Relaxed crystal structures

CaSiO2 (Imma), relaxed in r2SCAN:
{"group": "Imma", "cell": {"a": 4.047, "b": 10.9, "c": 4.946}, "sites": [["Ca", "4a", 0, 0, 0], ["Si", "4e", 0, 0.25, 0.3813], ["O", "8h", 0, 0.1158, 0.5329]]}

CaSiO2 (P21/m), relaxed in r2SCAN:
{"group": "P2_1/m", "cell": {"a": 6.263, "b": 3.738, "c": 5.517, "beta": 111.99}, "sites": [["Ca", "2e", 0.7274, 0.25, 0.4514], ["Si", "2e", 0.115, 0.25, 0.0082], ["O", "2e", 0.3347, 0.25, 0.2897], ["O", "2e", 0.1704, 0.25, 0.7387]]}

CaSiO2 (P21), relaxed in r2SCAN:
{"group": "P2_1", "cell": {"a": 5.09, "b": 6.756, "c": 34.296, "beta": 90.29}, "sites": [["Ca", "2a", 0, 0, -0.0001], ["Ca", "2a", 0.4926, 0.75, 0.0715], ["Ca", "2a", 0.9933, 0.2496, 0.0915], ["Ca", "2a", 0.5055, -0.0004, 0.1631], ["Ca", "2a", 0.5054, 0.4995, 0.1629], ["Ca", "2a", 1.0169, 0.7492, 0.2345], ["Ca", "2a", 0.52, 0.2513, 0.2546], ["Ca", "2a", 1.0099, -0.0001, 0.3258], ["Ca", "2a", 1.0049, 0.4997, 0.3263], ["Ca", "2a", 0.51, 0.7655, 0.3967], ["Si", "2a", 0.4281, 0.2499, 0.0314], ["Si", "2a", 0.9314, 0.7498, 0.1316], ["Si", "2a", 0.0799, 0.2498, 0.1945], ["Si", "2a", 0.5798, 0.7485, 0.2944], ["Si", "2a", 0.4511, 0.2342, 0.3544], ["Si", "2a", 0.1182, 0.0652, 0.4563], ["Si", "2a", 0.2414, 0.3995, 0.4308], ["Si", "2a", 0.9752, 0.6861, 0.4488], ["Si", "2a", 0.7596, 1.173, 0.4944], ["Si", "2a", 0.5982, 0.4934, 0.4778], ["O", "2a", 0.7041, 0.7501, 0.0128], ["O", "2a", 0.7476, 0.2498, 0.0301], ["O", "2a", 0.2988, 0.0555, 0.0529], ["O", "2a", 0.299, 0.4442, 0.053], ["O", "2a", 0.801, 0.5555, 0.11], ["O", "2a", 0.8006, 0.9442, 0.1101], ["O", "2a", 0.251, 0.7499, 0.1329], ["O", "2a", 0.2086, 0.2492, 0.1502], ["O", "2a", 0.8021, 0.7495, 0.1758], ["O", "2a", 0.7602, 0.25, 0.1932], ["O", "2a", 0.21, 0.0557, 0.2161], ["O", "2a", 0.2109, 0.4445, 0.2158], ["O", "2a", 0.7126, 0.556, 0.2729], ["O", "2a", 0.7078, 0.9435, 0.2732], ["O", "2a", 0.2609, 0.7469, 0.2957], ["O", "2a", 0.2968, 0.2602, 0.3127], ["O", "2a", 0.71, 0.7458, 0.339], ["O", "2a", 0.7615, 0.2501, 0.3496], ["O", "2a", 0.3378, 0.0335, 0.3731], ["O", "2a", 0.3339, 0.4244, 0.382]]}

CaSiO2 (P21), relaxed in r2SCAN:
{"group": "P2_1", "cell": {"a": 5.098, "b": 6.952, "c": 33.573, "beta": 86.04}, "sites": [["Ca", "2a", -0.0001, 0.0049, 0], ["Ca", "2a", 0.4535, 0.7548, 0.0719], ["Ca", "2a", 0.9447, 0.2552, 0.0924], ["Ca", "2a", 0.4255, 0.0054, 0.1643], ["Ca", "2a", 0.4257, 0.505, 0.1646], ["Ca", "2a", 0.9065, 0.7559, 0.2356], ["Ca", "2a", 0.3997, 0.2546, 0.2572], ["Ca", "2a", 0.8536, 0.0008, 0.3286], ["Ca", "2a", 0.8401, 0.5, 0.3257], ["Ca", "2a", 0.283, 0.762, 0.3971], ["Si", "2a", 0.411, 0.2549, 0.0317], ["Si", "2a", 0.8651, 0.7551, 0.1325], ["Si", "2a", -0.014, 0.2552, 0.1962], ["Si", "2a", 0.4374, 0.752, 0.2959], ["Si", "2a", 0.2897, 0.2342, 0.357], ["Si", "2a", 0.1832, 0.373, 0.441], ["Si", "2a", 0.8877, 0.1439, 0.4682], ["Si", "2a", 0.8957, 0.5991, 0.4734], ["Si", "2a", 0.5533, 0.3704, 0.4831], ["Si", "2a", 0.676, 0.8665, 0.4516], ["O", "2a", 0.7039, 0.7548, 0.0133], ["O", "2a", 0.7316, 0.255, 0.0294], ["O", "2a", 0.2748, 0.0648, 0.0539], ["O", "2a", 0.2747, 0.4451, 0.0538], ["O", "2a", 0.749, 0.5647, 0.1104], ["O", "2a", 0.7492, 0.9453, 0.1103], ["O", "2a", 0.1835, 0.755, 0.1349], ["O", "2a", 0.1413, 0.255, 0.1512], ["O", "2a", 0.7088, 0.7555, 0.1774], ["O", "2a", 0.6674, 0.2546, 0.1939], ["O", "2a", 0.1021, 0.0652, 0.2185], ["O", "2a", 0.1019, 0.4453, 0.2183], ["O", "2a", 0.5763, 0.5649, 0.2729], ["O", "2a", 0.5719, 0.9431, 0.2744], ["O", "2a", 0.1172, 0.7492, 0.2984], ["O", "2a", 0.1419, 0.2713, 0.316], ["O", "2a", 0.5505, 0.7444, 0.3411], ["O", "2a", 0.6, 0.2484, 0.3474], ["O", "2a", 0.167, 0.0373, 0.3748], ["O", "2a", 0.2047, 0.413, 0.39]]}

CaSiO2 (P-1), relaxed in r2SCAN:
{"group": "P-1", "cell": {"a": 5.397, "b": 6.834, "c": 29.556, "alpha": 90.35, "beta": 89.18, "gamma": 91.03}, "sites": [["Ca", "2i", 0.767, 0.8406, 0.0223], ["Ca", "2i", 0.1783, 0.6614, 0.1769], ["Ca", "2i", 0.6487, 0.3458, 0.1355], ["Ca", "2i", 0.606, 0.8741, 0.3451], ["Ca", "2i", 0.0641, 0.1648, 0.2933], ["Ca", "2i", 0.1865, 0.5047, 0.0627], ["Ca", "2i", 0.5976, 0.004, 0.22], ["Ca", "2i", 0.2317, 0.0062, 0.094], ["Ca", "2i", 0.034, 0.5156, 0.3713], ["Ca", "2i", 0.6395, 0.5098, 0.251], ["Si", "2i", 0.7187, 0.2811, 0.0258], ["Si", "2i", 0.1303, 0.2234, 0.1826], ["Si", "2i", 0.6982, 0.7854, 0.1315], ["Si", "2i", 0.5641, 0.3098, 0.342], ["Si", "2i", 0.1105, 0.7302, 0.2868], ["Si", "2i", 0.3383, 0.2427, 0.4352], ["Si", "2i", 0.6185, 0.0219, 0.4668], ["Si", "2i", 0.6205, 0.4763, 0.4671], ["Si", "2i", 0.9478, 0.2502, 0.4812], ["Si", "2i", 0.852, 0.7541, 0.4466], ["O", "2i", 0.7756, 0.5119, 0.0198], ["O", "2i", 0.1811, -0.0059, 0.1749], ["O", "2i", 0.642, 0.0148, 0.1376], ["O", "2i", 0.6, 0.5435, 0.3403], ["O", "2i", 0.0415, 0.4991, 0.2928], ["O", "2i", 0.4852, 0.2513, 0.0607], ["O", "2i", 0.8987, 0.2556, 0.2176], ["O", "2i", 0.932, 0.752, 0.0971], ["O", "2i", 0.325, 0.2553, 0.3769], ["O", "2i", 0.3296, 0.7548, 0.2488], ["O", "2i", 0.9651, 0.1669, 0.043], ["O", "2i", 0.3828, 0.3348, 0.2004], ["O", "2i", 0.4515, 0.6675, 0.1135], ["O", "2i", 0.8105, 0.202, 0.3579], ["O", "2i", 0.8578, 0.851, 0.2741], ["O", "2i", 0.336, 0.8255, 0.0232], ["O", "2i", 0.7482, 0.6808, 0.1806], ["O", "2i", 0.0793, 0.3343, 0.1343], ["O", "2i", 0.19, 0.8241, 0.3352], ["O", "2i", 0.4935, 0.209, 0.2935]]}

CaSiO2 (P-1), relaxed in r2SCAN:
{"group": "P-1", "cell": {"a": 7.46, "b": 8.462, "c": 11.644, "alpha": 94.39, "beta": 99.02, "gamma": 102.72}, "sites": [["Ca", "2i", 0.0531, 0.3774, 0.3502], ["Ca", "2i", 0.1651, 0.9717, 0.1957], ["Ca", "2i", 0.1835, 0.4, 0.846], ["Ca", "2i", 0.3253, 0.0226, 0.7925], ["Ca", "2i", 0.3187, 0.6063, 0.1328], ["Ca", "2i", 0.4264, 0.6021, 0.6299], ["Si", "2i", 0.0693, 0.7283, 0.9238], ["Si", "2i", 0.0847, 0.2337, 0.5975], ["Si", "2i", 0.2193, 0.8685, 0.5054], ["Si", "2i", 0.2838, 0.148, 0.4812], ["Si", "2i", 0.4173, 0.7606, 0.4021], ["Si", "2i", 0.4907, 0.2658, 0.0773], ["O", "2i", 0.0422, 0.7398, 0.0586], ["O", "2i", 0.0565, 0.882, 0.8541], ["O", "2i", 0.0524, 0.4359, 0.1599], ["O", "2i", 0.0954, 0.1622, 0.7248], ["O", "2i", 0.1344, 0.4366, 0.6305], ["O", "2i", 0.2399, 0.8033, 0.6381], ["O", "2i", 0.2823, 0.6893, 0.9363], ["O", "2i", 0.3553, 0.558, 0.3968], ["O", "2i", 0.3949, 0.2749, 0.9437], ["O", "2i", 0.3996, 0.8186, 0.2698], ["O", "2i", 0.4324, 0.095, 0.1277], ["O", "2i", 0.4927, 0.42, 0.1717]]}
